Relaxed structures from a DFT study of these cases:
- Sn on Ga's site with added F near the interface of amorphous SiO2 on amorphous InGaZnO4 (model 2)
- Sn on Ga's site near the interface of amorphous SiO2 on amorphous InGaZnO4 (model 2)

They can include metastable forms and reference structures, such as a clean host or a free molecule. Learned potentials proposed many of the starting structures, and made any amorphous part.

A periodic cell (FGa19In20O150Si35SnZn20), relaxed in r2SCAN:
246
Lattice="11 0 0 0 11 0 0 0 26.7144" pbc="T T T"
O 6.996 1.462 0.146
In 8.421 5.809 0.111
O 3.514 9.028 0.148
In 10.993 9.022 0.051
Zn 9.03 1.15 0.229
O 7.245 3.967 0.549
Zn 10.729 3.508 0.611
O 6.707 6.918 0.745
O 6.79 9.494 0.901
Zn 5.906 0.195 0.986
O 9.746 10.53 0.983
Ga 2.543 10.498 1.099
Zn 2.659 7.537 1.235
O 9.721 7.782 1.263
Zn 2.356 2.527 1.724
O 3.961 6.222 1.697
O 4.232 0.03 1.779
O 9.545 2.397 1.786
O 1.441 9.155 1.814
O 1.028 4.05 2.01
O 9.094 5.315 2.095
O 1.627 0.826 2.151
In 8.485 9.215 2.25
Zn 10.566 0.707 2.44
Zn 10.706 6.565 2.36
In 7.895 3.425 2.578
In 5.721 6.654 2.595
O 1.494 6.816 2.934
O 3.533 3.3 2.968
In 2.834 5.219 3.184
O 6.603 1.971 3.331
O 7.478 7.627 3.44
Ga 4.569 10.231 3.439
O 8.936 10.8 3.526
O 6.751 5.056 3.631
Ga 1.655 8.564 3.639
O 3.557 8.719 3.705
In 0.05 3.583 3.78
Ga 8.5 5.97 3.833
O 6.366 10.164 3.76
Zn 4.824 2.363 4.002
O 0.161 1.612 4.239
Zn 1.918 0.804 4.256
Ga 7.361 0.653 4.422
O 9.139 4.058 4.387
O 4.427 6.221 4.44
O 10.076 6.74 4.406
O 3.862 0.595 4.469
O 0.932 9.983 4.616
Zn 10.075 0.07 5.139
O 1.545 4.617 5.054
Zn 6.904 8.665 5.108
Ga 5.741 5.119 5.319
Ga 3.731 7.669 5.49
O 8.637 1.348 5.628
O 4.583 3.602 5.594
O 1.819 7.743 5.55
O 5.035 8.972 5.975
Ga 2.765 3.579 6.091
In 0.251 6.319 6.109
O 6.664 6.747 6.081
O 8.328 9.573 6.083
O 6.181 0.944 6.193
O 2.349 1.767 6.254
In 9.027 3.25 6.409
O 7.044 4.233 6.399
In 4.325 0.021 6.469
Ga 1.098 9.469 6.457
O 10.975 10.954 6.915
O 9.557 5.319 7.037
O 4.011 6.629 7.104
Zn 6.122 2.684 7.21
O 2.702 9.86 7.248
Zn 7.867 0.394 7.272
Ga 7.772 5.836 7.27
Ga 0.859 1.486 7.375
O 10.879 3.03 7.399
O 10.901 8.319 7.443
Zn 5.615 7.724 7.501
Ga 9.089 8.863 7.564
O 2.79 4.049 7.859
O 7.994 2.263 8.106
O 1.068 6.098 8.185
O 8.272 7.417 8.332
Ga 2.936 5.869 8.358
O 4.436 0.605 8.53
Zn 0.007 4.492 8.723
Zn 3.33 2.394 8.779
O 8.399 10.143 8.771
O 5.362 3.055 8.964
O 7.06 5.426 8.971
O 5.442 8.744 9.044
O 1.621 1.411 9.058
In 3.548 9.702 9.147
Ga 0.673 7.813 9.239
O 2.627 7.72 9.576
Ga 8.558 2.731 9.781
Ga 5.665 4.654 9.816
Ga 8.709 6.181 9.818
O 9.396 4.407 9.964
O 3.914 5.465 9.973
O 0.57 9.591 10.019
Zn 9.891 10.587 9.975
O 9.919 1.536 10.163
O 10.336 7.096 10.252
In 7.072 8.955 10.29
In 5.337 1.297 10.352
Ga 0.654 2.069 10.456
O 1.039 3.921 10.622
O 3.62 2.44 10.831
O 3.542 10.635 11.002
O 7.296 2.178 11.064
O 7.894 7.146 11.187
Ga 3.672 7.208 11.155
O 6.159 10.623 11.331
Sn 2.945 4.095 11.533
O 8.796 9.775 11.493
O 6.018 4.811 11.592
In 1.601 10.234 11.733
O 5.316 7.896 11.792
O 0.88 1.192 12.044
In 9.673 7.974 12.239
Zn 0.03 4.674 12.314
O 2.736 8.433 12.305
In 7.762 0.485 12.364
O 3.018 5.92 12.351
Zn 6.637 3.41 12.741
In 4.47 9.719 12.699
In 6.659 6.438 12.786
O 10.851 6.426 12.924
O 1.795 3.896 13.198
F 4.38 3.689 13.251
Zn 1.491 7.269 13.278
O 0.337 9.163 13.339
O 6.327 1.712 13.529
O 10.108 3.434 13.63
O 7.838 4.751 13.672
O 8.175 7.622 13.826
O 2.432 10.67 13.782
O 9.066 0.717 13.857
In 0.767 2.11 13.881
O 5.552 10.401 14.265
In 3.303 5.095 14.358
O 5.2 6.33 14.392
Si 1.183 9.976 14.502
Si 8.983 4.091 14.626
Si 5.662 0.918 14.79
O 0.193 0.16 15.067
Si 9.545 0 15.186
O 4.238 1.571 15.227
O 2.137 6.62 15.151
Si 8.184 8.123 15.366
O 9.013 9.503 15.379
O 1.766 2.628 15.541
O 8.168 3.009 15.514
Si 5.304 7.284 15.714
O 4.05 8.31 15.73
O 9.767 4.982 15.764
O 6.626 8.174 15.818
O 1.507 9.057 15.786
O 6.604 1.026 16.122
Si 3.222 2.435 16.102
Si 2.539 7.87 16.123
O 3.898 4.016 16.179
O 9.199 0.809 16.534
O 8.87 7.234 16.514
Si 7.943 1.818 16.568
O 5.131 6.245 16.959
Si 9.372 5.827 17.096
Si 4.67 4.784 17.444
O 3.103 1.923 17.612
O 2.511 7.568 17.692
O 5.903 3.895 17.907
O 8.226 5.059 17.946
O 7.933 2.393 18.076
O 10.547 6.157 18.166
O 0.72 0.782 18.405
Si 7.387 3.828 18.56
O 3.628 4.876 18.652
Si 1.993 1.773 18.765
O 1.381 3.192 19.238
Si 2.545 7.935 19.265
O 9.871 9.764 19.266
O 2.972 9.465 19.533
Si 10.835 0.06 19.572
Si 10.829 6.538 19.726
O 1.093 7.535 19.828
O 2.888 1.103 19.94
O 3.615 7.049 20.07
O 7.366 3.879 20.168
Si 3.779 5.456 20.166
O 9.885 1.136 20.347
O 9.647 7.412 20.434
O 0.105 5.135 20.513
Si 9.269 8.982 20.606
Si 2.544 10.652 20.556
Si 1.241 3.978 20.651
O 5.239 5.236 20.746
O 0.945 10.566 20.659
O 2.638 4.717 21.03
O 7.676 9.056 20.96
Si 6.473 4.448 21.397
Si 9.37 0.588 21.795
O 0.971 2.84 21.77
O 9.801 9.975 21.835
O 7.749 0.543 21.897
O 3.181 10.584 22.009
Si 7.217 10.016 22.219
O 5.849 3.229 22.254
O 7.305 5.472 22.295
O 5.624 9.883 22.311
O 10.026 1.507 22.945
Si 4.397 10.626 23.046
Si 0.453 2.252 23.177
O 9.605 4.991 23.407
O 8.799 7.41 23.367
O 4.915 1.093 23.465
Si 8.248 5.885 23.54
Si 5.316 2.638 23.639
O 7.822 9.735 23.706
O 1.379 1.21 24.025
O 3.953 3.367 24.192
O 0.465 3.476 24.215
O 0.936 5.999 24.277
Si 8.858 8.675 24.379
O 3.865 9.897 24.373
Si 10.77 4.889 24.497
O 6.476 2.869 24.759
O 3.216 7.331 24.804
O 10.3 9.177 24.828
O 7.564 5.653 24.954
Si 2.049 6.364 25.393
O 5.577 8.322 25.448
Si 3.992 8.645 25.374
Si 1.209 1.257 25.653
Si 3.463 3.519 25.724
O 8.153 8.204 25.791
O 2.743 4.95 25.924
O 10.236 4.902 26.049
O 10.792 1.826 26.193
O 2.387 2.349 26.251
O 1.535 10.795 26.258
Si 6.379 2.929 26.381
Si 6.73 8.26 26.547
O 1.296 7.144 26.592
O 4.766 3.179 26.674

A periodic cell (FGa19In20O150Si35SnZn20), relaxed in r2SCAN:
246
Lattice="11 0 0 0 11 0 0 0 26.7144" pbc="T T T"
In 8.415 5.777 0.086
In 0.012 9.021 0.055
Zn 9.047 1.149 0.235
O 7.008 1.438 0.156
O 3.535 9.029 0.15
O 7.267 3.939 0.536
Zn 10.745 3.509 0.615
O 6.712 6.896 0.733
O 6.813 9.473 0.899
Zn 5.915 0.163 0.979
O 9.767 10.534 0.989
Ga 2.562 10.495 1.109
Zn 2.676 7.536 1.237
O 9.753 7.798 1.283
Zn 2.377 2.525 1.722
O 3.976 6.224 1.706
O 4.25 0.025 1.795
O 9.567 2.395 1.796
O 1.468 9.149 1.826
O 1.049 4.049 2.014
O 9.109 5.316 2.079
O 1.647 0.825 2.163
In 8.51 9.223 2.252
Zn 10.587 0.709 2.448
Zn 10.729 6.56 2.352
In 7.914 3.423 2.58
In 5.738 6.665 2.592
O 1.51 6.809 2.95
O 3.55 3.297 2.974
In 2.855 5.216 3.193
O 6.626 1.983 3.362
O 7.499 7.633 3.429
Ga 4.588 10.23 3.458
O 8.957 10.812 3.532
O 6.772 5.061 3.612
Ga 1.68 8.557 3.65
O 3.581 8.715 3.722
In 0.079 3.577 3.786
Ga 8.522 5.976 3.813
O 6.387 10.169 3.763
Zn 4.836 2.358 4.009
Zn 1.94 0.798 4.267
O 0.188 1.609 4.261
Ga 7.386 0.654 4.436
O 9.17 4.06 4.386
O 4.446 6.218 4.449
O 10.093 6.735 4.417
O 3.879 0.591 4.494
O 0.956 9.973 4.631
O 1.571 4.612 5.074
Zn 6.935 8.675 5.104
Zn 10.091 0.058 5.152
Ga 5.769 5.117 5.3
Ga 3.759 7.662 5.51
O 8.663 1.352 5.649
O 4.608 3.602 5.606
O 1.847 7.733 5.566
O 5.062 8.971 5.985
Ga 2.793 3.591 6.13
In 0.288 6.31 6.111
O 6.692 6.764 6.05
O 8.368 9.584 6.071
O 6.21 0.926 6.201
O 2.385 1.776 6.3
In 9.066 3.256 6.413
O 7.085 4.243 6.357
In 4.346 0.01 6.497
Ga 1.122 9.461 6.473
O 10.999 10.949 6.928
Zn 6.155 2.683 7.147
O 9.604 5.318 7.062
O 4.047 6.623 7.131
Ga 7.836 5.873 7.2
Zn 7.898 0.43 7.298
O 2.725 9.838 7.269
Ga 0.882 1.478 7.402
O 10.911 3.03 7.42
Zn 5.655 7.729 7.503
O 10.918 8.312 7.451
Ga 9.119 8.894 7.563
O 2.822 4.074 7.897
O 8.037 2.316 8.124
O 1.078 6.085 8.206
O 8.278 7.453 8.321
Ga 2.96 5.898 8.41
O 4.456 0.561 8.556
Zn 0.048 4.474 8.74
Zn 3.342 2.382 8.79
O 8.422 10.171 8.773
O 5.373 3.012 8.888
O 7.121 5.421 8.864
O 1.637 1.399 9.083
O 5.458 8.728 9.057
In 3.554 9.67 9.177
Ga 0.653 7.793 9.256
Ga 5.669 4.647 9.587
O 2.622 7.668 9.574
Ga 8.561 2.712 9.833
Ga 8.669 6.204 9.818
O 4.04 5.457 10.013
O 0.574 9.568 10.03
Zn 9.91 10.594 10.005
O 9.434 4.419 10.106
O 9.949 1.543 10.176
O 10.309 7.068 10.264
In 7.095 8.97 10.275
In 5.33 1.236 10.383
Ga 0.695 2.05 10.504
O 1.08 3.883 10.716
O 3.66 2.416 10.803
O 7.264 2.11 11.05
O 3.526 10.594 11.029
F 6.643 4.72 11.187
O 7.828 7.142 11.202
Ga 3.557 7.173 11.211
O 6.131 10.543 11.382
O 8.79 9.773 11.493
Sn 3.062 4.057 11.632
O 5.22 7.781 11.841
In 1.576 10.21 11.776
Zn 10.658 4.763 11.89
O 0.876 1.176 12.093
O 2.634 5.924 12.229
In 9.59 7.982 12.312
O 2.673 8.418 12.346
In 7.713 0.47 12.384
O 4.815 4.469 12.793
In 6.573 6.423 12.828
In 4.414 9.658 12.753
Zn 6.468 3.43 12.887
O 10.679 6.349 12.918
Zn 1.362 7.163 13.291
O 2.292 3.621 13.415
O 0.279 9.111 13.36
O 6.19 1.666 13.478
O 10.144 3.532 13.526
O 7.803 4.766 13.579
O 9.035 0.772 13.831
O 2.397 10.603 13.816
In 0.798 2.211 13.887
O 8.04 7.666 13.871
In 3.511 5.181 14.285
O 5.439 10.4 14.335
Si 8.992 4.133 14.533
O 5.243 6.53 14.497
Si 1.123 9.94 14.524
Si 5.539 0.938 14.792
O 0.149 0.145 15.051
O 2.214 6.634 15.095
Si 9.513 0.043 15.159
O 4.132 1.667 15.175
O 8.952 9.557 15.338
O 8.151 3.028 15.381
Si 8.132 8.181 15.408
O 1.577 2.524 15.716
O 9.713 5.009 15.719
O 1.423 9.013 15.809
Si 5.286 7.408 15.862
O 4.011 8.404 15.877
O 6.626 8.265 16.015
O 6.521 1.127 16.085
Si 3.105 2.483 16.107
Si 2.499 7.861 16.135
O 3.795 4.068 16.178
O 9.132 0.852 16.494
Si 7.897 1.884 16.49
O 8.921 7.291 16.485
O 5.058 6.285 17.027
Si 9.34 5.854 17.059
Si 4.588 4.804 17.45
O 3.127 1.962 17.627
O 2.414 7.493 17.693
O 5.845 3.914 17.85
O 8.135 5.144 17.879
O 7.921 2.486 17.986
O 10.507 6.116 18.158
O 0.721 0.772 18.408
Si 7.329 3.89 18.497
O 3.59 4.851 18.694
Si 1.998 1.766 18.76
O 1.373 3.173 19.253
Si 2.489 7.902 19.253
O 9.871 9.754 19.266
O 2.912 9.44 19.493
Si 10.831 0.054 19.573
Si 10.786 6.504 19.718
O 1.049 7.499 19.846
O 2.892 1.075 19.928
O 7.311 3.923 20.107
O 3.577 7.046 20.069
Si 3.739 5.454 20.196
O 9.871 1.121 20.352
O 9.605 7.39 20.415
O 0.057 5.101 20.508
Si 2.531 10.626 20.537
Si 9.258 8.967 20.596
Si 1.211 3.963 20.657
O 0.934 10.569 20.673
O 5.191 5.247 20.803
O 7.666 9.048 20.958
O 2.589 4.726 21.058
Si 6.46 4.457 21.38
Si 9.37 0.566 21.802
O 0.955 2.82 21.775
O 9.793 9.95 21.835
O 7.749 0.526 21.918
O 3.187 10.528 21.983
O 5.881 3.222 22.247
Si 7.221 9.997 22.228
O 7.33 5.465 22.263
O 5.63 9.858 22.327
O 10.03 1.476 22.959
Si 4.391 10.608 23.03
Si 0.453 2.231 23.183
O 4.893 1.089 23.423
O 9.62 4.971 23.402
O 8.824 7.388 23.366
Si 8.261 5.866 23.52
Si 5.327 2.622 23.621
O 7.828 9.706 23.714
O 1.387 1.194 24.032
O 3.974 3.363 24.188
O 0.473 3.457 24.221
O 0.951 5.984 24.283
Si 8.875 8.653 24.378
O 3.866 9.897 24.373
Si 10.783 4.875 24.495
O 6.484 2.82 24.754
O 3.229 7.327 24.812
O 10.312 9.165 24.834
O 7.561 5.624 24.927
Si 2.065 6.355 25.397
O 5.592 8.326 25.445
Si 4.005 8.645 25.372
Si 1.224 1.25 25.659
Si 3.483 3.511 25.719
O 8.173 8.165 25.79
O 2.763 4.942 25.927
O 10.243 4.893 26.046
O 10.81 1.822 26.206
O 2.406 2.341 26.252
O 1.548 10.79 26.271
Si 6.392 2.9 26.374
Si 6.747 8.242 26.541
O 1.312 7.134 26.599
O 4.783 3.167 26.672

A periodic cell (FGa19In20O150Si35SnZn20, charge +2), relaxed in r2SCAN:
246
Lattice="11 0 0 0 11 0 0 0 26.7144" pbc="T T T"
In 8.38 5.752 0.052
In 0.018 9.042 0.07
Zn 9.026 1.181 0.211
O 6.997 1.452 0.162
O 3.534 9.028 0.17
O 7.238 3.946 0.549
Zn 10.738 3.526 0.592
O 6.712 6.894 0.749
Zn 5.891 0.153 0.916
O 6.806 9.473 0.905
O 9.752 10.581 1.047
Ga 2.571 10.506 1.107
Zn 2.665 7.552 1.239
O 9.763 7.873 1.335
Zn 2.355 2.535 1.682
O 3.954 6.221 1.689
O 4.251 0.043 1.793
O 9.56 2.414 1.793
O 1.463 9.178 1.831
O 1.038 4.057 2.003
O 9.102 5.344 2.061
O 1.646 0.833 2.2
Zn 10.716 6.57 2.338
In 8.459 9.219 2.286
Zn 10.56 0.733 2.464
In 7.895 3.43 2.568
In 5.723 6.643 2.583
O 1.509 6.837 2.908
O 3.5 3.276 2.982
In 2.829 5.215 3.168
O 6.618 1.998 3.381
O 7.479 7.625 3.444
Ga 4.604 10.229 3.443
O 8.993 10.836 3.536
O 6.764 5.058 3.616
Ga 1.663 8.577 3.65
O 3.571 8.729 3.71
In 0.057 3.59 3.768
Ga 8.513 5.975 3.808
O 6.413 10.168 3.764
Zn 4.817 2.358 3.991
O 0.136 1.594 4.208
Zn 1.935 0.837 4.305
O 9.143 4.046 4.366
O 4.432 6.209 4.426
O 10.1 6.723 4.385
O 3.892 0.579 4.497
Ga 7.341 0.677 4.464
O 0.916 9.994 4.63
O 1.549 4.635 5.028
Zn 6.934 8.639 5.124
Zn 10.055 10.963 5.178
Ga 5.754 5.116 5.302
Ga 3.748 7.66 5.477
O 1.83 7.751 5.533
O 4.596 3.593 5.59
O 8.679 1.305 5.663
O 5.072 8.956 5.963
O 8.439 9.535 6.01
Ga 2.77 3.6 6.062
In 0.255 6.322 6.109
O 6.665 6.745 6.077
O 6.235 0.934 6.199
O 2.281 1.8 6.158
In 9.037 3.271 6.394
O 7.056 4.232 6.379
Ga 1.127 9.459 6.467
In 4.393 10.97 6.484
O 10.989 10.964 6.901
O 9.556 5.328 7.008
O 4.009 6.624 7.09
Zn 6.115 2.707 7.198
O 2.728 9.866 7.239
Zn 7.896 0.427 7.332
Ga 7.78 5.841 7.263
Ga 0.854 1.515 7.357
O 10.873 3.05 7.388
O 10.927 8.325 7.444
Zn 5.612 7.697 7.517
Ga 9.11 8.857 7.56
O 2.793 4.043 7.834
O 7.981 2.297 8.096
O 1.068 6.093 8.177
O 8.289 7.415 8.32
Ga 2.934 5.87 8.354
O 4.447 0.619 8.517
Zn 0.018 4.491 8.744
O 8.405 10.146 8.735
Zn 3.352 2.412 8.774
O 5.364 3.064 8.95
O 1.648 1.422 9.016
O 7.041 5.45 8.954
O 5.447 8.784 9.01
Ga 0.685 7.817 9.246
In 3.539 9.711 9.159
O 2.63 7.719 9.561
Ga 8.564 2.733 9.791
Ga 5.662 4.665 9.818
Ga 8.695 6.184 9.822
O 9.386 4.417 9.953
O 3.91 5.465 9.962
O 0.565 9.6 10.007
Zn 9.874 10.587 9.982
O 9.943 1.539 10.087
O 10.327 7.11 10.246
In 7.021 8.942 10.332
In 5.338 1.298 10.366
Ga 0.674 2.058 10.433
O 1.04 3.913 10.589
O 3.62 2.451 10.799
O 3.529 10.642 11.004
O 7.299 2.164 11.053
O 7.886 7.146 11.189
Ga 3.673 7.199 11.154
O 6.136 10.626 11.34
Sn 2.939 4.094 11.538
O 8.768 9.784 11.475
O 6.018 4.808 11.587
In 1.585 10.232 11.734
O 5.316 7.908 11.773
O 0.875 1.194 12.027
Zn 0.017 4.641 12.305
In 9.651 8.004 12.251
O 2.729 8.429 12.281
In 7.723 0.475 12.402
O 3.017 5.918 12.35
In 4.438 9.721 12.731
Zn 6.635 3.417 12.751
In 6.653 6.434 12.801
O 10.883 6.434 12.807
F 4.346 3.676 13.22
O 1.763 3.895 13.171
Zn 1.505 7.265 13.283
O 0.337 9.141 13.332
O 6.309 1.725 13.529
O 10.092 3.446 13.619
O 7.83 4.756 13.661
O 9.097 0.73 13.825
O 8.193 7.608 13.822
O 2.435 10.64 13.768
In 0.733 2.105 13.879
O 5.582 10.409 14.246
In 3.281 5.066 14.376
O 5.182 6.313 14.375
Si 1.181 9.963 14.502
Si 8.97 4.101 14.629
Si 5.657 0.922 14.8
O 0.197 0.158 15.046
O 2.117 6.617 15.129
Si 9.543 0.009 15.171
O 4.224 1.55 15.228
O 8.99 9.519 15.338
Si 8.18 8.127 15.363
O 1.775 2.653 15.5
O 8.162 3.011 15.502
O 9.754 5.009 15.746
Si 5.292 7.267 15.701
O 4.037 8.296 15.697
O 6.615 8.157 15.783
O 1.495 9.045 15.782
O 6.609 1.031 16.118
Si 3.21 2.422 16.104
Si 2.531 7.86 16.121
O 3.897 3.999 16.178
O 9.205 0.82 16.514
O 8.879 7.259 16.514
Si 7.946 1.825 16.569
O 5.117 6.233 16.943
Si 9.362 5.841 17.096
Si 4.665 4.774 17.448
O 3.062 1.901 17.602
O 2.512 7.556 17.684
O 5.899 3.882 17.899
O 8.202 5.069 17.918
O 7.947 2.402 18.071
O 10.531 6.152 18.172
O 0.692 0.775 18.422
Si 7.385 3.832 18.552
O 3.622 4.868 18.649
Si 1.97 1.76 18.777
O 1.369 3.185 19.244
Si 2.535 7.93 19.261
O 9.847 9.76 19.293
O 2.958 9.461 19.527
Si 10.815 0.051 19.595
Si 10.819 6.535 19.733
O 1.081 7.535 19.816
O 2.872 1.093 19.948
O 3.603 7.044 20.066
O 7.369 3.886 20.159
Si 3.771 5.452 20.164
O 9.871 1.125 20.381
O 0.102 5.134 20.521
O 9.64 7.403 20.455
Si 9.259 8.971 20.632
Si 2.53 10.639 20.56
Si 1.236 3.977 20.653
O 5.235 5.239 20.738
O 0.932 10.554 20.675
O 2.637 4.709 21.032
O 7.666 9.039 20.998
Si 6.48 4.468 21.38
Si 9.366 0.575 21.828
O 0.965 2.843 21.781
O 9.791 9.959 21.872
O 7.745 0.529 21.953
O 3.165 10.558 22.018
O 7.327 5.51 22.25
Si 7.207 10.002 22.249
O 5.871 3.261 22.268
O 5.614 9.875 22.345
O 10.031 1.494 22.977
Si 4.382 10.631 23.048
Si 0.455 2.248 23.181
O 4.883 1.111 23.444
O 9.604 4.966 23.402
O 8.863 7.396 23.402
Si 8.26 5.882 23.507
Si 5.31 2.646 23.626
O 7.795 9.698 23.746
O 1.387 1.208 24.04
O 3.954 3.383 24.2
O 0.475 3.469 24.235
O 0.929 6.007 24.289
Si 8.863 8.67 24.399
O 3.87 9.923 24.406
Si 10.773 4.883 24.486
O 6.463 2.843 24.767
O 3.213 7.342 24.827
O 7.531 5.634 24.904
O 10.279 9.238 24.879
Si 2.043 6.372 25.4
Si 4.002 8.653 25.377
O 5.586 8.323 25.461
Si 1.21 1.263 25.656
Si 3.462 3.532 25.725
O 8.18 8.151 25.816
O 2.733 4.958 25.944
O 10.226 4.907 26.042
O 10.793 1.824 26.215
O 2.384 2.357 26.272
O 1.533 10.809 26.296
Si 6.362 2.91 26.378
Si 6.745 8.236 26.548
O 1.292 7.158 26.607
O 4.756 3.177 26.69

A periodic cell (FGa19In20O150Si35SnZn20, charge +3, net moment 1 μB), relaxed in r2SCAN:
246
Lattice="11 0 0 0 11 0 0 0 26.7144" pbc="T T T"
In 8.391 5.755 0.069
In 0.018 9.007 0.068
O 3.525 9.027 0.149
Zn 9.02 1.192 0.216
O 6.995 1.454 0.165
Zn 10.749 3.515 0.578
O 7.241 3.943 0.557
O 6.718 6.886 0.759
Zn 5.864 0.143 0.858
O 6.753 9.452 0.916
O 9.708 10.567 1.044
Ga 2.552 10.489 1.073
Zn 2.669 7.529 1.207
O 9.749 7.837 1.319
Zn 2.362 2.528 1.661
O 3.941 6.2 1.697
O 4.233 0.044 1.762
O 9.586 2.41 1.829
O 1.461 9.156 1.818
O 1.036 4.06 1.992
O 1.613 0.826 2.145
O 9.088 5.327 2.093
Zn 10.702 6.544 2.343
In 8.432 9.176 2.258
Zn 10.582 0.707 2.459
In 7.897 3.422 2.566
In 5.706 6.621 2.577
O 3.438 3.252 3.039
O 1.473 6.807 2.95
In 2.801 5.203 3.161
O 6.606 2.003 3.381
Ga 4.591 10.224 3.396
O 7.449 7.613 3.454
O 9.016 10.794 3.501
O 6.751 5.04 3.623
Ga 1.656 8.551 3.626
In 0.037 3.54 3.724
O 3.563 8.73 3.742
Ga 8.489 5.964 3.824
O 6.392 10.165 3.776
Zn 4.807 2.363 3.982
Zn 1.934 0.765 4.203
O 0.179 1.576 4.266
O 9.153 4.03 4.398
O 4.408 6.192 4.441
O 10.04 6.73 4.447
O 3.863 0.572 4.453
Ga 7.303 0.676 4.462
O 0.897 9.952 4.613
O 1.507 4.593 5.067
Zn 6.906 8.627 5.114
Zn 10.069 10.976 5.165
Ga 5.741 5.094 5.292
Ga 3.735 7.647 5.487
O 8.653 1.263 5.635
O 4.596 3.581 5.62
O 1.814 7.723 5.564
O 5.07 8.928 6.01
O 8.373 9.539 6.047
Ga 2.76 3.59 6.068
In 0.25 6.28 6.087
O 6.652 6.681 6.088
O 6.192 0.929 6.192
O 2.431 1.762 6.357
In 9.039 3.196 6.38
O 7.066 4.18 6.366
Ga 1.089 9.411 6.445
In 4.344 10.957 6.418
O 10.988 10.925 6.912
O 9.564 5.255 7.133
O 3.995 6.633 7.123
Zn 6.096 2.692 7.181
O 2.691 9.846 7.217
Zn 7.849 0.362 7.293
Ga 7.747 5.747 7.272
Ga 0.876 1.446 7.385
O 10.858 2.961 7.428
O 10.868 8.286 7.449
Zn 5.639 7.67 7.521
Ga 9.047 8.797 7.563
O 2.785 4.029 7.86
O 7.964 2.248 8.116
O 1.063 6.077 8.202
Ga 2.925 5.839 8.341
O 8.159 7.363 8.298
O 4.516 0.485 8.497
Zn 3.391 2.242 8.514
Zn 10.937 4.497 8.636
O 8.323 10.079 8.761
O 5.263 3.026 8.95
O 7.089 5.246 9.012
O 1.72 1.382 9.055
O 5.367 8.569 9.139
In 3.552 9.63 9.081
Ga 0.624 7.782 9.233
O 2.58 7.733 9.629
Ga 8.607 2.669 9.777
Ga 8.625 6.172 9.8
Ga 5.633 4.594 9.921
O 9.987 1.484 10.028
O 3.86 5.449 10.008
O 0.447 9.539 10.047
Zn 9.768 10.553 10.017
O 9.428 4.375 10.154
O 10.254 7.045 10.191
In 5.506 1.302 10.254
In 7.006 8.947 10.332
Ga 0.699 1.945 10.445
O 1.026 3.815 10.653
O 3.375 10.502 11.042
O 7.36 2.139 11.064
O 3.619 0.943 11.152
O 7.832 7.141 11.168
Ga 3.64 7.275 11.216
F 4.34 3.078 11.265
O 6.069 10.577 11.313
Sn 2.788 4.259 11.442
O 8.722 9.755 11.539
O 6.025 4.85 11.691
In 1.4 10.115 11.798
Zn 10.414 4.694 11.931
O 5.247 7.935 11.951
O 0.841 1.128 12.062
In 9.631 7.951 12.226
O 2.653 8.434 12.348
O 2.975 5.958 12.421
In 7.531 0.345 12.556
Zn 6.964 3.446 12.64
O 10.827 6.345 12.759
In 6.676 6.47 12.826
In 4.331 9.701 12.938
O 2.549 3.542 13.27
Zn 1.406 7.181 13.346
O 0.295 9.084 13.42
O 6.233 1.939 13.505
O 8.148 4.79 13.478
O 10.365 3.514 13.588
O 9.008 0.774 13.813
O 8.182 7.625 13.82
O 2.411 10.616 13.814
In 0.963 2.135 13.852
O 5.689 10.595 14.172
In 3.38 5.1 14.406
O 5.258 6.209 14.434
Si 9.201 4.153 14.579
Si 1.145 9.948 14.562
Si 5.64 1.119 14.778
O 0.167 0.172 15.018
Si 9.513 0.059 15.144
O 4.152 1.607 15.198
O 2.125 6.587 15.166
O 8.953 9.569 15.308
O 8.315 3.09 15.416
Si 8.188 8.161 15.357
O 1.704 2.688 15.62
O 4.042 8.277 15.572
O 9.878 5.083 15.736
Si 5.308 7.256 15.714
O 6.611 8.171 15.761
O 1.498 9.036 15.83
O 6.587 1.271 16.085
Si 2.551 7.853 16.127
Si 3.178 2.467 16.151
O 3.919 4.023 16.201
O 9.172 0.853 16.492
Si 7.996 1.952 16.52
O 8.913 7.304 16.488
O 5.087 6.281 16.98
Si 9.425 5.897 17.081
Si 4.672 4.806 17.49
O 3.1 1.926 17.64
O 2.629 7.599 17.689
O 5.938 3.955 17.913
O 8.237 5.151 17.883
O 8.02 2.519 18.02
O 10.583 6.21 18.159
O 0.715 0.798 18.423
Si 7.434 3.921 18.55
O 3.618 4.883 18.674
Si 1.983 1.783 18.803
O 1.385 3.212 19.255
Si 2.593 7.961 19.277
O 9.857 9.782 19.279
O 3.01 9.491 19.546
Si 10.83 0.067 19.59
Si 10.859 6.575 19.73
O 1.125 7.57 19.791
O 2.878 1.119 19.977
O 3.636 7.058 20.093
O 7.423 3.955 20.155
Si 3.781 5.464 20.196
O 9.888 1.144 20.373
O 0.124 5.17 20.511
O 9.678 7.432 20.451
Si 9.273 8.994 20.622
Si 2.544 10.658 20.577
Si 1.243 4.002 20.665
O 5.251 5.229 20.736
O 0.945 10.551 20.661
O 7.679 9.045 20.978
O 2.644 4.727 21.06
Si 6.509 4.488 21.388
Si 9.362 0.594 21.814
O 0.952 2.87 21.786
O 7.741 0.539 21.921
O 9.796 9.982 21.862
O 3.157 10.58 22.042
Si 7.204 10.012 22.221
O 5.918 3.263 22.262
O 7.319 5.548 22.27
O 5.611 9.88 22.306
O 10.012 1.516 22.969
Si 4.4 10.64 23.042
Si 0.439 2.26 23.179
O 4.923 1.113 23.437
O 9.587 4.969 23.41
O 8.876 7.413 23.421
Si 8.257 5.904 23.527
Si 5.339 2.651 23.617
O 7.781 9.713 23.725
O 1.368 1.21 24.027
O 3.972 3.377 24.183
O 0.459 3.467 24.249
O 0.914 6.006 24.276
Si 8.841 8.696 24.402
O 3.903 9.933 24.405
Si 10.759 4.885 24.489
O 6.479 2.857 24.77
O 3.189 7.351 24.799
O 7.533 5.664 24.927
O 10.251 9.283 24.898
Si 2.038 6.365 25.378
Si 3.994 8.648 25.36
O 5.568 8.277 25.454
Si 1.198 1.252 25.643
Si 3.463 3.524 25.703
O 8.16 8.192 25.823
O 2.735 4.953 25.916
O 10.225 4.908 26.051
O 10.784 1.813 26.22
O 2.381 2.347 26.254
O 1.511 10.79 26.268
Si 6.362 2.916 26.378
Si 6.722 8.22 26.544
O 1.285 7.139 26.595
O 4.752 3.174 26.684
